Relaxed surfaces of ScVO4 (I41/a)

Miller indices refer to the conventional cell with roughly a = 4.8 Å, c = 10.6 Å. A slab's termination, or an adsorbate's site, needn't be the most stable one. Unless it was free, the lattice is the bulk crystal's, which may come from another functional.

A (001) slab (16 O, 4 Sc and 4 V atoms), relaxed in r2SCAN+rVV10:
24
Lattice="4.8408 0 0 0 4.8408 0 0 0 24.5764" pbc="T T F"
O 3.568 0.29 7.423
O 1.273 2.131 7.423
V 2.42 1.21 8.262
Sc 0 3.631 8.448
O 3.299 2.462 9.144
O 1.542 4.799 9.144
O 0.836 2.489 10.114
O 4.005 4.772 10.114
V 0 1.21 10.941
Sc 2.42 3.631 10.94
O 1.255 0.429 11.817
O 3.586 1.991 11.817
O 1.255 2.85 12.76
O 3.586 4.411 12.76
Sc 2.42 1.21 13.636
V 0 3.631 13.635
O 0.836 0.069 14.462
O 4.005 2.351 14.462
O 3.299 0.042 15.432
O 1.542 2.378 15.432
Sc 0 1.21 16.128
V 2.42 3.631 16.314
O 3.568 2.71 17.153
O 1.273 4.551 17.153

A (114) slab (40 O, 10 Sc and 10 V atoms), relaxed in r2SCAN+rVV10:
60
Lattice="6.8459 0 0 3.423 8.6491 0 0 0 25.343" pbc="T T F"
O 4.178 7.096 7.149
O 2.1 0.938 7.252
O 7.935 7.164 7.297
O 2.64 4.919 7.809
V 2.663 6.582 7.785
Sc 5.993 7.62 7.965
O 6.3 1.798 8.504
V 1.166 1.483 8.551
O 7.285 4.421 9.097
Sc 4.35 1.909 9.173
O 1.275 0.044 9.425
O 2.328 2.542 9.353
O 7.385 8.511 9.444
O 4.577 3.938 9.454
O 2.822 6.76 9.536
O 5.669 6.457 9.782
Sc 2.497 4.672 9.893
V 5.996 4.758 10.039
V 7.708 7.719 10.96
Sc 4.238 7.62 11.106
O 4.145 1.853 11.234
O 7.944 5.986 11.195
O 9.118 8.475 11.548
O 6.354 3.934 11.562
O 1.026 1.251 11.687
O 3.989 5.524 11.661
O 2.226 3.629 11.867
O 6.297 8.041 11.928
V 2.557 1.974 12.073
Sc 6.006 2.036 12.375
Sc 7.686 4.946 12.968
V 4.289 5.008 13.27
O 3.972 7.59 13.415
O 4.62 3.353 13.476
O 2.857 1.458 13.682
O 5.82 5.731 13.656
O 7.338 3.047 13.781
O 7.997 7.156 13.795
O 5.748 0.996 14.148
O 2.701 5.129 14.109
Sc 6.031 8.011 14.237
V 9.407 7.912 14.383
V 7.696 2.224 15.304
Sc 4.349 2.309 15.45
O 1.177 0.525 15.561
O 4.024 0.222 15.807
O 2.269 3.044 15.889
O 5.571 6.938 15.918
O 2.884 7.12 15.899
O 4.518 4.44 15.99
O 6.407 2.561 16.246
Sc 2.496 5.073 16.17
O 7.392 5.184 16.839
V 5.68 5.499 16.792
Sc 4.276 8.011 17.378
O 4.206 2.063 17.534
V 4.183 0.4 17.558
O 9.18 8.467 18.046
O 4.746 6.044 18.091
O 6.091 8.535 18.194

A (114) slab (40 O, 10 Sc and 10 V atoms), relaxed in r2SCAN+rVV10 with the first 28 atoms held:
60
Lattice="6.8459 0 0 3.423 8.6491 0 0 0 27.4682" pbc="T T F"
O 3.94 5.589 11.634
O 9.151 8.487 11.604
O 1.118 1.204 11.68
O 6.329 4.102 11.651
O 2.229 3.687 11.971
O 6.253 7.951 12.018
V 2.567 2.006 12.165
Sc 5.99 2.006 12.165
V 4.279 4.976 13.211
Sc 7.702 4.976 13.211
O 4.617 3.295 13.405
O 4.016 7.68 13.359
O 2.906 1.393 13.742
O 7.363 2.879 13.726
O 5.728 5.778 13.696
O 7.964 7.144 13.772
O 5.652 0.978 14.063
O 2.83 5.242 14.11
Sc 5.99 7.946 14.257
V 9.413 7.946 14.257
Sc 4.279 2.267 15.303
V 7.702 2.267 15.303
O 1.194 0.585 15.497
O 7.439 4.97 15.451
O 3.94 0.17 15.818
O 2.305 3.068 15.788
O 2.906 7.333 15.834
O 4.541 4.435 15.864
O 6.879 1.652 7.551
V 0.651 1.522 9.024
O 7.365 4.428 9.138
Sc 4.255 1.846 9.247
O 2.27 2.402 9.269
O 4.363 3.994 9.386
O 4.227 8.517 9.357
O 7.568 8.423 9.485
O 6.124 2.062 10.018
V 5.933 4.688 10.025
O 5.71 6.326 10.018
Sc 2.381 4.429 10.058
V 7.727 7.719 11.018
O 8.238 6.069 11.08
Sc 4.385 7.662 11.199
O 4.005 1.774 11.274
O 6.264 2.498 16.194
Sc 2.461 5.26 16.269
O 5.453 6.852 16.388
V 5.964 5.203 16.45
O 7.982 6.595 17.45
V 7.759 8.233 17.443
Sc 4.465 8.493 17.41
O 4.145 2.211 17.45
O 6.124 4.498 17.983
O 5.906 0.279 18.082
O 2.619 4.405 18.111
O 1.153 1.87 18.199
Sc 6.014 2.426 18.221
O 6.327 8.494 18.33
V 2.772 2.751 18.444
O 3.39 2.62 19.917

A (001) slab (24 O, 6 Sc and 6 V atoms), relaxed in r2SCAN+rVV10 with the first 16 atoms held:
36
Lattice="4.8408 0 0 0 4.8408 0 0 0 29.8623" pbc="T T F"
O 1.264 0.425 11.841
O 3.577 1.996 11.841
O 1.264 2.845 12.736
O 3.577 4.416 12.736
Sc 2.42 1.21 13.61
V 0 3.631 13.61
O 0.785 0.054 14.483
O 4.055 2.367 14.483
O 3.206 0.054 15.379
O 1.635 2.367 15.379
Sc 0 1.21 16.253
V 2.42 3.631 16.253
O 3.684 2.845 17.126
O 1.156 4.416 17.126
O 3.684 0.425 18.022
O 1.156 1.996 18.022
O 3.572 0.295 7.439
O 1.269 2.126 7.439
V 2.42 1.21 8.279
Sc 0 3.631 8.459
O 3.29 2.473 9.156
O 1.551 4.789 9.156
O 0.826 2.476 10.125
O 4.015 4.786 10.125
Sc 2.42 3.631 10.95
V 0 1.21 10.972
V 2.42 1.21 18.89
Sc 0 3.631 18.913
O 3.247 2.476 19.738
O 1.594 4.786 19.738
O 0.87 2.473 20.706
O 3.971 4.789 20.706
Sc 2.42 3.631 21.403
V 0 1.21 21.583
O 1.152 0.295 22.424
O 3.689 2.126 22.424

A (001) slab with V2O4 beyond the crystal's formula (44 O, 10 Sc and 12 V atoms), relaxed in r2SCAN+rVV10:
66
Lattice="6.8459 0 0 0 6.8459 0 0 0 29.8623" pbc="T T F"
O 2.492 0.553 7.566
O 2.643 4.554 7.57
O 4.589 2.405 8.096
O 0.539 2.714 8.098
Sc 2.564 2.552 8.256
V 2.563 5.976 8.484
V 5.987 2.557 8.965
O 1.134 5.891 9.525
O 3.983 6.054 9.543
O 6.127 1.065 9.968
O 5.839 4.041 9.981
O 2.411 1.312 10.092
O 2.717 3.794 10.104
V 0.932 0.836 10.849
V 4.193 4.281 10.856
Sc 4.225 0.664 11.083
Sc 0.903 4.445 11.083
O 0.615 2.331 11.699
O 4.511 2.789 11.729
O 1.137 6.351 11.946
O 4.016 5.607 11.971
O 5.662 0.597 12.704
O 6.326 4.514 12.731
O 2.947 1.041 12.763
O 2.186 4.073 12.776
V 2.575 2.556 13.547
Sc 5.973 2.562 13.524
V 5.985 5.983 13.601
Sc 2.582 5.97 13.687
O 1.108 2.206 14.395
O 4 2.939 14.431
O 4.584 5.65 14.537
O 0.574 6.303 14.493
O 5.685 1.196 15.325
O 2.849 0.543 15.369
O 6.269 3.907 15.432
O 2.315 4.64 15.467
Sc 0.841 0.876 16.175
V 4.284 0.863 16.261
V 0.848 4.29 16.315
Sc 4.296 4.284 16.338
O 3.943 2.332 17.131
O 1.237 2.773 17.086
O 0.475 5.805 17.099
O 4.606 6.249 17.158
O 2.286 0.495 17.916
O 6.253 1.239 17.891
O 5.758 4.057 18.133
O 2.808 4.514 18.163
Sc 2.52 2.401 18.779
Sc 6.044 6.181 18.78
V 6.076 2.565 19.007
V 2.491 6.01 19.013
O 0.706 3.052 19.758
O 1.012 5.534 19.77
O 4.429 2.805 19.881
O 4.142 5.781 19.894
O 6.285 0.792 20.32
O 2.289 0.955 20.338
V 4.282 4.289 20.898
V 0.86 0.87 21.379
Sc 0.859 4.294 21.606
O 2.884 4.132 21.764
O 5.68 4.441 21.767
O 0.78 2.292 22.293
O 0.931 6.293 22.296

A (001) slab with V2O4 beyond the crystal's formula (44 O, 10 Sc and 12 V atoms, net moment 2 μB), relaxed in r2SCAN+rVV10:
66
Lattice="6.8459 0 0 0 6.8459 0 0 0 29.8623" pbc="T T F"
O 2.652 4.615 7.54
O 2.546 0.606 7.606
O 4.622 2.458 8.063
O 0.555 2.7 8.055
Sc 2.594 2.674 8.267
V 2.601 6.023 8.494
V 6.013 2.572 8.941
O 1.142 5.953 9.526
O 4.022 6.069 9.538
O 6.137 1.082 9.942
O 5.92 4.008 9.972
O 2.418 1.311 10.115
O 2.688 3.799 10.093
V 0.954 0.84 10.839
V 4.224 4.266 10.919
Sc 0.947 4.462 11.045
Sc 4.249 0.662 11.083
O 0.616 2.304 11.695
O 4.566 2.745 11.735
O 1.149 6.386 11.948
O 3.933 5.687 11.978
O 5.675 0.589 12.713
O 6.297 4.535 12.681
O 2.948 1.091 12.788
O 2.193 4.052 12.772
Sc 5.95 2.567 13.516
V 2.569 2.565 13.591
V 5.985 5.979 13.6
Sc 2.617 5.977 13.678
O 1.091 2.211 14.414
O 4.005 2.946 14.465
O 4.589 5.653 14.547
O 0.578 6.286 14.486
O 5.68 1.193 15.315
O 2.845 0.56 15.376
O 6.264 3.9 15.398
O 2.332 4.634 15.448
Sc 0.806 0.869 16.184
V 4.284 0.867 16.262
V 0.854 4.281 16.271
Sc 4.319 4.279 16.346
O 1.229 2.793 17.09
O 0.475 5.755 17.074
O 4.594 6.257 17.149
O 3.972 2.311 17.181
O 2.274 0.46 17.914
O 6.336 1.159 17.884
O 5.702 4.101 18.127
O 2.807 4.542 18.167
Sc 2.476 2.384 18.817
Sc 6.019 6.184 18.78
V 6.045 2.58 18.943
V 2.469 6.006 19.023
O 1.005 5.535 19.748
O 0.735 3.047 19.769
O 4.349 2.838 19.891
O 4.132 5.763 19.921
O 6.247 0.777 20.325
O 2.281 0.893 20.337
V 4.255 4.274 20.921
V 0.822 0.823 21.369
Sc 0.829 4.172 21.595
O 2.868 4.146 21.808
O 5.647 4.388 21.799
O 0.771 2.231 22.322
O 0.877 6.24 22.256

A (001) slab with V4O10 beyond the crystal's formula (42 O, 8 Sc and 12 V atoms), relaxed in r2SCAN+rVV10:
62
Lattice="4.8408 0 0 0 9.6816 0 0 0 29.8623" pbc="T T F"
O 0.289 0.65 7.201
O 1.611 5.363 7.364
V 0.652 0.393 8.718
O 4.358 3.906 8.652
V 1.008 4.735 8.679
O 0.723 8.433 9.209
O 1.949 1.342 9.333
O 2.137 3.887 9.817
O 0.274 5.913 9.849
O 4.431 1.19 10.101
O 3.008 8.502 10.197
V 3.722 4.757 10.338
Sc 1.283 7.446 10.875
Sc 1.232 2.313 10.957
V 3.642 -0.001 11.108
O 2.794 5.936 11.113
O 4.537 3.838 11.459
O 2.391 0.886 12.002
O 0.116 8.853 11.965
O 0.003 1.615 12.729
O 2.196 3.338 12.736
O 0.251 6.382 12.723
O 2.47 8.072 12.704
V 3.52 2.417 13.487
V 3.767 7.256 13.488
Sc 1.213 -0.001 13.632
Sc 1.193 4.841 13.754
O 2.921 5.97 14.309
O 4.348 3.682 14.36
O 2.843 1.223 14.505
O 4.421 8.486 14.489
O 0.42 1.196 15.373
O 1.998 8.459 15.357
O 0.493 6 15.502
O 1.92 3.712 15.553
Sc 3.648 4.84 16.109
Sc 3.628 0.001 16.23
V 1.074 2.426 16.375
V 1.321 7.264 16.375
O 4.59 3.3 17.139
O 2.645 6.344 17.126
O 4.838 8.067 17.134
O 2.37 1.609 17.158
O 4.724 0.829 17.897
O 2.45 8.796 17.861
O 0.304 5.843 18.403
O 2.047 3.746 18.749
V 1.198 0.001 18.755
Sc 3.609 7.368 18.905
Sc 3.558 2.235 18.987
V 1.119 4.925 19.525
O 1.833 1.179 19.665
O 0.41 8.491 19.761
O 4.567 3.769 20.013
O 2.704 5.795 20.045
O 2.892 8.339 20.529
O 4.117 1.248 20.653
V 4.189 9.289 21.144
V 3.832 4.946 21.183
O 0.483 5.776 21.21
O 3.23 4.319 22.498
O 4.552 9.032 22.661

A (001) slab with V4O8 beyond the crystal's formula (40 O, 8 Sc and 12 V atoms), relaxed in r2SCAN+rVV10:
60
Lattice="6.8459 0 0 0 6.8459 0 0 0 29.8623" pbc="T T F"
O 6.764 0.737 7.309
O 4.566 2.904 7.97
V 0.309 0.775 8.842
V 4.37 4.101 8.962
O 1.284 6.282 9.326
O 0.721 2.339 9.514
O 2.813 4.113 9.932
O 5.87 4.461 9.923
O 5.727 0.585 10.038
O 3.04 1.125 10.221
V 2.605 2.552 10.913
V 5.97 5.913 10.996
Sc 2.427 6.07 11.004
Sc 6.165 2.511 11.08
O 4.449 5.733 11.725
O 4.063 2.87 11.828
O 0.584 6.313 11.894
O 1.209 2.308 11.982
O 6.244 4.052 12.642
O 5.769 1.196 12.745
O 2.321 4.618 12.724
O 2.812 0.49 12.813
V 4.288 0.864 13.602
V 0.869 4.28 13.587
Sc 4.266 4.254 13.557
Sc 0.87 0.865 13.65
O 4.646 6.233 14.425
O 3.92 2.297 14.485
O 1.171 2.878 14.531
O 0.546 5.71 14.489
O 5.675 3.968 15.332
O 2.199 0.613 15.437
O 6.3 1.136 15.373
O 2.926 4.549 15.378
Sc 5.975 5.981 16.212
Sc 2.58 2.592 16.305
V 5.977 2.566 16.275
V 2.558 5.982 16.26
O 4.034 6.356 17.049
O 4.525 2.228 17.138
O 1.077 5.65 17.117
O 0.602 2.794 17.22
O 5.637 4.538 17.88
O 6.262 0.533 17.969
O 2.782 3.976 18.034
O 2.397 1.113 18.138
Sc 0.68 4.335 18.782
Sc 4.419 0.776 18.858
V 0.876 0.933 18.866
V 4.241 4.294 18.949
O 3.806 5.721 19.641
O 1.119 6.261 19.825
O 0.976 2.385 19.94
O 4.033 2.733 19.93
O 6.125 4.507 20.348
O 5.562 0.564 20.536
V 2.476 2.745 20.9
V 6.537 6.071 21.02
O 2.28 3.942 21.892
O 0.082 6.108 22.553

A (001) slab (20 O, 5 Sc and 5 V atoms), relaxed in r2SCAN+rVV10:
30
Lattice="4.8408 0 0 0 4.8408 0 0 0 27.2193" pbc="T T F"
O 3.567 0.29 7.424
O 1.274 2.13 7.424
V 2.42 1.21 8.264
Sc 0 3.631 8.447
O 3.299 2.463 9.146
O 1.542 4.798 9.146
O 0.836 2.485 10.111
O 4.005 4.776 10.111
V 0 1.21 10.941
Sc 2.42 3.631 10.944
O 1.248 0.424 11.822
O 3.592 1.996 11.822
O 1.275 2.849 12.746
O 3.566 4.413 12.746
Sc 2.42 1.21 13.61
V 0 3.631 13.61
O 0.782 0.064 14.473
O 4.059 2.356 14.473
O 3.206 0.038 15.397
O 1.635 2.382 15.397
Sc 0 1.21 16.275
V 2.42 3.631 16.279
O 3.695 2.795 17.108
O 1.145 4.467 17.108
O 3.673 0.332 18.073
O 1.167 2.089 18.073
Sc 0 3.631 18.772
V 2.42 1.21 18.955
O 1.5 0.063 19.796
O 3.34 2.357 19.796

A (001) slab with ScV beyond the crystal's formula (44 O, 12 Sc and 12 V atoms), relaxed in r2SCAN+rVV10:
68
Lattice="6.8459 0 0 0 6.8459 0 0 0 29.8623" pbc="T T F"
O 5.711 0.649 7.225
O 2.625 0.945 7.423
O 0.452 2.902 8.057
V 5.866 1.982 8.25
O 4.449 3.016 8.264
Sc 2.43 2.742 8.492
O 1.013 5.722 8.54
Sc 5.868 5.932 8.567
V 2.376 6.764 8.711
O 3.946 6.157 9.326
O 6.039 0.902 9.763
O 2.178 1.237 9.964
O 2.575 3.988 10.078
O 5.885 4.64 10.134
V 4.208 4.339 10.816
Sc 4.148 0.754 11.153
V 0.517 0.861 11.181
Sc 0.818 4.34 11.178
O 4.522 2.8 11.559
O 1.269 6.224 11.679
O 0.471 2.465 11.807
O 3.964 5.695 11.929
O 5.832 0.584 12.534
O 2.869 1.096 12.754
O 2.23 4.045 12.792
O 6.282 4.563 12.842
V 2.565 2.586 13.642
Sc 6.012 2.611 13.604
Sc 2.588 5.965 13.654
V 5.967 6.034 13.699
O 4.08 2.9 14.423
O 0.657 6.305 14.446
O 1.069 2.268 14.479
O 4.507 5.752 14.618
O 5.761 1.094 15.244
O 2.765 0.541 15.416
O 6.189 3.946 15.44
O 2.354 4.578 15.384
V 4.302 0.812 16.163
Sc 0.835 0.881 16.208
V 0.858 4.26 16.22
Sc 4.257 4.235 16.259
O 3.987 2.283 17.021
O 1.193 2.801 17.071
O 0.554 5.75 17.108
O 4.437 6.262 17.328
O 6.304 1.151 17.934
O 2.952 4.381 18.055
O 2.154 0.622 18.184
O 5.747 4.046 18.304
Sc 2.605 2.506 18.685
V 2.906 5.985 18.681
Sc 6.12 6.092 18.709
V 6.06 2.507 19.047
O 4.384 2.206 19.728
O 0.848 2.858 19.784
O 1.245 5.609 19.898
O 4.23 5.944 20.1
O 6.323 0.689 20.536
V 1.047 0.082 21.152
Sc 4.401 0.914 21.295
O 2.41 1.124 21.322
Sc 0.993 4.104 21.371
O 5.82 3.83 21.599
V 4.403 4.864 21.612
O 2.971 3.944 21.806
O 0.798 5.901 22.439
O 4.558 6.197 22.637

A (001) slab with ScV beyond the crystal's formula (44 O, 12 Sc and 12 V atoms, net moment 8 μB), relaxed in r2SCAN+rVV10:
68
Lattice="6.8459 0 0 0 6.8459 0 0 0 29.8623" pbc="T T F"
O 5.948 0.611 7.293
O 2.445 0.925 7.433
O 0.497 2.93 8.116
O 4.519 2.857 8.135
V 5.963 1.951 8.293
Sc 2.5 2.72 8.57
Sc 5.833 5.865 8.704
V 2.343 6.72 8.72
O 0.968 5.631 8.977
O 4.018 6.365 9.371
O 6.095 0.958 9.845
O 2.26 1.253 10.005
O 2.729 3.968 10.109
O 5.774 4.526 10.169
Sc 0.82 4.425 11.076
Sc 4.172 0.759 11.157
V 0.62 0.909 11.217
V 4.22 4.28 11.193
O 0.571 2.521 11.779
O 4.619 2.69 11.756
O 1.307 6.245 11.753
O 4.016 5.837 12.063
O 5.941 0.632 12.508
O 2.394 4.053 12.716
O 2.813 1.152 12.759
O 6.24 4.539 12.775
V 2.585 2.617 13.65
Sc 6.001 2.604 13.553
Sc 2.606 6.013 13.714
V 5.951 6.047 13.709
O 0.675 6.298 14.446
O 1.101 2.327 14.476
O 4.06 2.874 14.477
O 4.485 5.73 14.674
O 5.784 1.116 15.188
O 2.748 0.548 15.416
O 6.208 3.972 15.385
O 2.322 4.519 15.387
Sc 0.817 0.833 16.148
V 4.318 0.799 16.153
V 0.838 4.229 16.212
Sc 4.268 4.242 16.31
O 4.029 2.307 17.087
O 1.029 2.793 17.146
O 0.61 5.694 17.103
O 4.328 6.214 17.354
O 6.253 1.009 17.799
O 2.116 0.601 18.109
O 5.65 4.156 18.107
O 2.852 4.325 18.083
V 2.803 5.937 18.645
V 6.049 2.566 18.669
Sc 6.097 6.087 18.706
Sc 2.603 2.421 18.786
O 4.495 2.32 19.693
O 0.694 2.878 19.753
O 1.163 5.593 19.857
O 4.174 5.888 20.018
O 6.251 0.481 20.492
O 2.455 1.215 20.885
V 1.08 0.126 21.143
Sc 4.436 0.981 21.158
Sc 0.923 4.126 21.292
V 4.306 4.895 21.569
O 2.926 3.916 21.746
O 5.749 3.989 21.727
O 0.978 5.921 22.429
O 4.321 6.235 22.57

A (001) slab with ScVO2 beyond the crystal's formula (30 O, 8 Sc and 8 V atoms, net moment 2 μB), relaxed in r2SCAN+rVV10:
46
Lattice="6.8459 0 0 0 6.8459 0 0 0 24.5764" pbc="T T F"
O 2.123 0.42 7.387
O 5.593 4.552 7.383
O 2.498 4.463 7.461
O 4.373 2.168 8.32
O 0.323 2.53 8.325
V 2.346 5.899 8.322
Sc 2.35 2.478 8.359
V 5.666 3.268 8.467
Sc 5.774 6.079 8.715
O 3.851 6.223 9.217
O 0.851 5.666 9.265
O 2.186 1.182 10.027
O 5.59 4.24 9.974
O 6.001 0.699 10.105
O 2.529 3.764 10.094
Sc 4.085 0.726 10.996
V 0.722 0.863 10.972
Sc 0.728 4.371 11.076
V 3.734 4.129 11.354
O 0.534 2.41 11.753
O 1.06 6.243 11.84
O 4.568 2.598 11.914
O 4.077 5.791 11.891
O 5.786 0.603 12.736
O 2.769 1.055 12.685
O 2.277 4.248 12.663
O 6.312 4.436 12.824
V 3.112 2.717 13.222
Sc 6.118 2.475 13.5
V 6.124 5.983 13.605
Sc 2.761 6.12 13.58
O 4.317 3.082 14.482
O 4.66 5.664 14.549
O 0.845 6.147 14.471
O 1.256 2.606 14.602
O 5.995 1.18 15.311
O 2.995 0.623 15.36
Sc 1.072 0.767 15.861
V 1.18 3.578 16.109
Sc 4.496 4.367 16.218
V 4.5 0.947 16.255
O 6.523 4.316 16.251
O 2.473 4.678 16.256
O 4.348 2.383 17.115
O 1.253 2.294 17.193
O 4.723 6.425 17.189
